Relaxed structures: Immm CsS(101) on F-43m CdSe(110)

2 cells of CsS(101) on 3 of CdSe(110), with [010] along [1-1-2]; the film is strained by +3.1% and +2.1% in the plane and −2.6% along its normal. The learned potential PET-MAD placed the film on the substrate, for up to three pairs of terminations. DFT then relaxed up to 6 Å on each side of the interface, with the rest of the substrate held and the rest of the film rigid, and the same atoms of each slab alone.

The interface (33 Cd, 20 Cs, 20 S and 33 Se atoms), relaxed in r2SCAN+rVV10:
106
Lattice="4.3211 6.1109 0 -8.6421 6.1109 0 0 0 56" pbc="T T F"
Se -2.155 1.693 6.585
Se -6.476 7.804 6.585
Se -2.155 7.804 6.585
Cd 0.005 0.479 7.317
Cd -4.316 6.59 7.317
Cd 0.005 6.59 7.317
Cd -2.156 3.071 8.809
Cd 2.165 3.071 8.809
Cd -2.156 9.182 8.809
Se -4.318 4.598 8.979
Se 0.003 4.598 8.979
Se -4.318 10.708 8.979
Se -2.156 1.574 11.046
Se -6.477 7.685 11.046
Se -2.156 7.685 11.046
Cd 0.005 0.041 11.136
Cd -4.316 6.152 11.136
Cd 0.005 6.152 11.136
Cd -2.16 3.055 13.241
Cd 2.16 3.055 13.241
Se -4.321 4.583 13.241
Se 0 4.583 13.241
Cd -2.16 9.166 13.241
Se -4.321 10.694 13.241
Cd 0 0 15.402
Se -2.161 1.528 15.402
Cd -4.321 6.111 15.402
Cd 0 6.111 15.402
Se -6.482 7.639 15.402
Se -2.161 7.639 15.402
Cd -2.16 3.055 17.562
Cd 2.16 3.055 17.562
Se -4.321 4.583 17.562
Se 0 4.583 17.562
Cd -2.16 9.166 17.562
Se -4.321 10.694 17.562
Cd 0 0 19.723
Se -2.16 1.528 19.723
Cd -4.321 6.111 19.723
Cd 0 6.111 19.723
Se -6.482 7.639 19.723
Se -2.161 7.639 19.723
Cd -2.16 3.055 21.883
Cd 2.16 3.055 21.883
Se -4.321 4.583 21.883
Se 0 4.583 21.883
Cd -2.16 9.166 21.883
Se -4.321 10.694 21.883
Cd -4.323 6.141 24.023
Cd -0.013 6.14 23.968
Se 2.165 7.626 24.021
Se -6.484 7.657 24.054
Se -2.163 7.677 24.054
Cd -4.308 12.193 24.096
Se 0.063 4.423 26.026
Cd -2.242 3.115 26.138
Se -4.367 4.656 26.195
Cd -2.23 9.252 26.212
Cd -6.318 9.053 26.307
Se -4.341 10.826 26.375
Cd 0.021 6.596 27.365
Se -2.292 1.695 28.344
Se -2.085 7.681 28.294
Cd -0.028 0.347 28.438
Cd -4.236 6.136 28.405
Se -6.369 7.754 28.55
Cs -0.427 4.067 30.017
S -3.831 4.954 30.661
Cs -2.761 9.706 30.901
S -0.288 0.239 31.074
S 2.67 4.792 31.427
S -2.534 6.223 31.727
Cs 0.776 7.633 31.92
Cs -5.785 7.503 32.111
Cs 3.581 5.599 34.531
Cs -2.862 5.54 34.941
S -2.741 2.182 35.391
S -6.125 6.572 35.393
S 0.356 6.572 35.393
S -4.902 8.293 35.391
Cs 0.547 3.151 36.473
Cs -1.613 9.262 36.473
Cs -5.091 7.133 38.638
Cs 1.39 7.132 38.638
S 0.355 1.989 39.719
S -4.903 3.71 39.717
S 1.579 3.71 39.717
S -1.805 8.1 39.719
Cs -1.615 4.68 40.799
Cs -3.775 10.791 40.799
Cs 1.389 2.55 42.964
Cs -0.771 8.661 42.964
S -1.806 3.518 44.046
S -7.064 5.239 44.044
S -0.583 5.239 44.044
S -3.967 9.629 44.046
Cs -3.799 6.231 45.1
Cs 2.682 6.231 45.1
Cs -0.88 4.159 47.325
Cs -3.041 10.27 47.325
S -4.088 5.121 48.349
S 2.393 5.121 48.349
S -0.707 0.747 48.352
S -2.867 6.858 48.352
Cs -5.99 7.769 49.379
Cs 0.492 7.769 49.379

The strained slab of Immm CsS(101) alone (20 Cs and 20 S atoms), relaxed in r2SCAN+rVV10:
40
Lattice="4.3211 6.1109 0 -8.6421 6.1109 0 0 0 33.6" pbc="T T F"
Cs -0.671 3.987 7.274
Cs -2.833 10.095 7.275
S -0.452 0.546 8.158
S -3.837 4.924 8.166
S 2.644 4.926 8.163
S -2.615 6.658 8.157
Cs -5.825 7.632 9.195
Cs 0.658 7.633 9.195
Cs -2.919 5.588 11.439
Cs 3.561 5.587 11.438
S -2.749 2.177 12.463
S -6.133 6.567 12.464
S 0.349 6.567 12.464
S -4.909 8.288 12.463
Cs 0.54 3.147 13.544
Cs -1.621 9.258 13.544
Cs -5.099 7.128 15.71
Cs 1.383 7.128 15.71
S 0.348 1.985 16.791
S -4.91 3.706 16.789
S 1.571 3.706 16.789
S -1.813 8.096 16.791
Cs -1.622 4.675 17.871
Cs -3.782 10.786 17.871
Cs 1.382 2.545 20.036
Cs -0.779 8.656 20.036
S -1.814 3.513 21.117
S -7.072 5.234 21.116
S -0.59 5.234 21.116
S -3.974 9.624 21.117
Cs -3.807 6.227 22.171
Cs 2.675 6.227 22.171
Cs -0.887 4.155 24.396
Cs -3.048 10.266 24.396
S -0.714 0.743 25.424
S -4.096 5.116 25.421
S 2.386 5.116 25.421
S -2.875 6.854 25.424
Cs -5.998 7.765 26.451
Cs 0.484 7.765 26.451
